Relaxed crystal structures

CoNb3Se6 (P6322), relaxed in r2SCAN:
{"group": "P6_322", "cell": {"a": 6.054, "c": 12.59}, "sites": [["Co", "2c", "1/3", "2/3", 0.25], ["Nb", "2a", 0, 0, 0], ["Nb", "4f", "1/3", "2/3", 0.0005], ["Se", "12i", 0.003, 0.3332, 0.8687]]}

NiNb3Se6 (P6322), relaxed in r2SCAN:
{"group": "P6_322", "cell": {"a": 6.048, "c": 12.575}, "sites": [["Ni", "2c", "1/3", "2/3", 0.25], ["Nb", "2a", 0, 0, 0], ["Nb", "4f", "1/3", "2/3", 0.5007], ["Se", "12i", 0.0023, 0.3332, 0.8682]]}

Nb3VS6 (P6322), relaxed in r2SCAN:
{"group": "P6_322", "cell": {"a": 5.8, "c": 12.218}, "sites": [["Nb", "2a", 0, 0, 0], ["Nb", "4f", "1/3", "2/3", 0.5024], ["V", "2c", "1/3", "2/3", 0.25], ["S", "12i", 0.0032, 0.3346, 0.372]]}

FeNb3Se6 (P6322), relaxed in r2SCAN:
{"group": "P6_322", "cell": {"a": 6.053, "c": 12.846}, "sites": [["Fe", "2c", "1/3", "2/3", 0.25], ["Nb", "2a", 0, 0, 0], ["Nb", "4f", "1/3", "2/3", 0.0002], ["Se", "12i", 0.0036, 0.3334, 0.8709]]}

ZnNb3S6 (P6322), relaxed in r2SCAN:
{"group": "P6_322", "cell": {"a": 5.835, "c": 12.361}, "sites": [["Zn", "2c", "1/3", "2/3", 0.25], ["Nb", "2a", 0, 0, 0], ["Nb", "4f", "1/3", "2/3", 0.5011], ["S", "12i", -0.0034, 0.3296, 0.3745]]}

ZnNb3Se6 (P6322), relaxed in r2SCAN:
{"group": "P6_322", "cell": {"a": 6.087, "c": 12.915}, "sites": [["Zn", "2c", "1/3", "2/3", 0.25], ["Nb", "2a", 0, 0, 0], ["Nb", "4f", "1/3", "2/3", 0.4987], ["Se", "12i", -0.0085, 0.3258, 0.3722]]}
